Relaxed surfaces of Ni2RuFeO6 (R3)

Miller indices refer to the conventional cell with roughly a = 5.0 Å, c = 13.7 Å. A slab's termination, or an adsorbate's site, needn't be the most stable one. Unless it was free, the lattice is the bulk crystal's, which may come from another functional.

A (0001) slab (3 Fe, 6 Ni, 18 O and 3 Ru atoms, net moment 12 μB), relaxed in r2SCAN+U with the first 10 atoms held:
30
Lattice="5.0508 0 0 -2.5254 4.3741 0 0 0 27.6873" pbc="T T F"
Ni 0 2.916 11.796
O 1.571 0.071 12.71
O 4.203 1.325 12.71
O 1.802 2.978 12.71
Ru 2.525 1.458 13.625
Fe 0 0 14.15
O 3.291 0.144 14.953
O 1.005 1.452 14.953
O 3.281 2.778 14.953
Ni 0 2.916 15.891
Ni 0 0 7.651
O 1.802 0.005 8.105
O 4.145 1.558 8.105
O 1.629 2.811 8.105
Ru 0 2.916 9.099
Fe 2.525 1.458 9.38
O 0.797 1.592 10.348
O -1.545 2.887 10.348
O 0.748 4.268 10.348
Ni 0 0 11.312
Ni 2.525 1.458 16.394
O -0.729 1.497 17.303
O 1.593 2.995 17.303
O -0.865 4.257 17.303
Ru 0 0 18.3
Fe 0 2.916 18.654
O 0.743 1.362 19.523
O -1.717 3.05 19.523
O 0.974 4.337 19.523
Ni 2.525 1.458 19.991

A (10-14) slab (4 Fe, 8 Ni, 24 O and 4 Ru atoms, net moment 15.8 μB), relaxed in r2SCAN+U with the first 18 atoms held:
40
Lattice="5.0508 0 0 0 7.4195 0 0 0 25.1484" pbc="T T F"
O 0.765 3.139 10.723
O 4.327 6.944 10.734
Ru 0 1.285 10.954
Ni 0 4.978 10.976
Fe 2.525 2.756 11.443
Ni 2.525 6.428 11.49
O 1.678 0.824 11.756
O 3.281 4.507 11.799
O 4.097 1.809 12.531
O 1.005 5.548 12.618
O 1.802 2.963 13.438
O 3.291 6.577 13.426
Ni 2.525 0.997 13.679
Ru 2.525 4.723 13.658
Fe 0 6.194 14.147
Ni 0 2.447 14.194
O 0.755 0.526 14.502
O 4.203 4.262 14.46
O 0.99 5.971 7.256
O 1.848 3.468 8.07
O 3.211 7.144 8.053
Ru 2.38 5.29 8.264
Ni 2.485 1.487 8.433
Fe 4.948 6.702 8.678
Ni 0.07 3.075 8.857
O 0.679 1.095 9.011
O 4.193 4.815 8.994
O 1.558 5.814 9.847
O 3.545 2.146 9.903
O 1.556 5.204 15.236
O 3.537 1.614 15.295
O 4.332 6.347 16.134
O 0.8 2.601 16.257
Ni 4.926 4.374 16.311
Ru 0.009 0.742 16.419
Ni 2.539 5.897 16.802
Fe 2.644 2.32 16.868
O 1.581 0.134 17.182
O 3.224 4.078 17.19
O 4.001 1.243 17.833

A (10-17) slab (6 Fe, 12 Ni, 36 O and 6 Ru atoms, net moment 24 μB), relaxed in r2SCAN+U with the first 24 atoms held:
60
Lattice="5.0508 0 0 -2.5254 11.1894 0 0 0 25.9964" pbc="T T F"
O 1.678 0.598 11.101
Ni 2.525 8.43 11.133
O 3.291 6.585 11.332
Ni 0 9.962 11.282
O 4.097 1.742 11.615
Ru 2.525 4.842 12.005
O 0.755 8.172 12.045
Fe 0 6.387 12.123
O 1.802 3.081 12.217
O -1.52 9.381 12.589
Ni 2.525 1.231 12.926
O -0.847 4.588 12.894
Ni 0 2.762 13.075
O 0.765 10.574 13.125
O 1.571 5.732 13.408
O 0.755 0.973 13.838
Ru 0 8.831 13.798
Fe 2.525 10.377 13.916
O -0.724 7.07 14.009
O 3.53 2.181 14.381
Ni 0 5.221 14.719
O 1.678 8.578 14.687
O 0.765 3.375 14.918
Ni 2.525 6.752 14.868
O -1.499 8.384 7.31
O 0.75 9.653 7.756
Ni 2.529 0.151 7.997
Ru -0.109 7.973 8.449
O 0.735 0.071 8.471
Fe 2.486 9.473 8.526
O -0.654 6.163 8.68
O 3.476 1.377 9.026
O 1.695 7.731 9.287
Ni -0.012 4.407 9.521
Ni 2.615 6.029 9.543
O 0.756 2.641 9.586
O -0.926 8.895 9.847
Ru -0.008 0.88 10.135
O 3.231 4.189 10.183
Fe 2.504 2.364 10.369
O 1.799 10.278 10.402
O 1.026 5.418 10.786
O -0.974 9.71 15.199
Ru 0.019 1.655 15.575
O 3.284 4.967 15.626
O 1.819 11.048 15.833
Fe 2.539 3.153 15.876
O 0.98 6.265 16.12
Ni 2.384 9.173 16.449
O 1.652 1.295 16.456
Ni 0.01 10.741 16.549
O 3.304 7.481 16.757
O 4.165 2.54 16.999
Ru 2.491 5.745 17.391
O 0.678 9.11 17.381
Fe 0.073 7.322 17.494
O 1.765 3.966 17.581
Ni -0.047 3.876 18.046
O -0.924 5.502 18.292
O 1.494 6.598 18.671

A (01-12) slab (3 Fe, 6 Ni, 18 O and 3 Ru atoms, net moment 11.7 μB), relaxed in r2SCAN+U with the first 10 atoms held:
30
Lattice="5.0508 0 0 0 5.4349 0 0 0 24.1212" pbc="T T F"
O 3.281 1.236 10.901
O 4.203 3.998 10.923
Ni 0 2.102 11.288
Ru 2.525 4.842 11.302
O 1.005 0.525 12.019
O 1.571 3.326 11.981
Ni 2.525 1.734 12.782
Fe 0 4.503 12.814
O 3.291 5.258 13.124
O 4.327 2.538 13.22
O 1.632 0.793 7.182
O 0.831 3.477 7.196
Ru 0.177 1.808 7.693
Ni 2.459 4.45 7.691
O 4.086 0.239 8.229
O 3.548 2.88 8.256
Fe 2.649 1.384 9.095
Ni 5.022 4.126 9.076
O 0.82 2.161 9.444
O 1.775 4.906 9.524
O 1.689 1.689 14.569
O 0.768 4.353 14.553
Ru 0.004 2.536 15.038
Ni 2.567 5.162 15.025
O 4.159 0.983 15.737
O 3.57 3.587 15.831
Fe 2.436 2.003 16.419
Ni 0.165 4.877 16.418
O 1.846 0.295 16.832
O 0.835 2.979 16.753
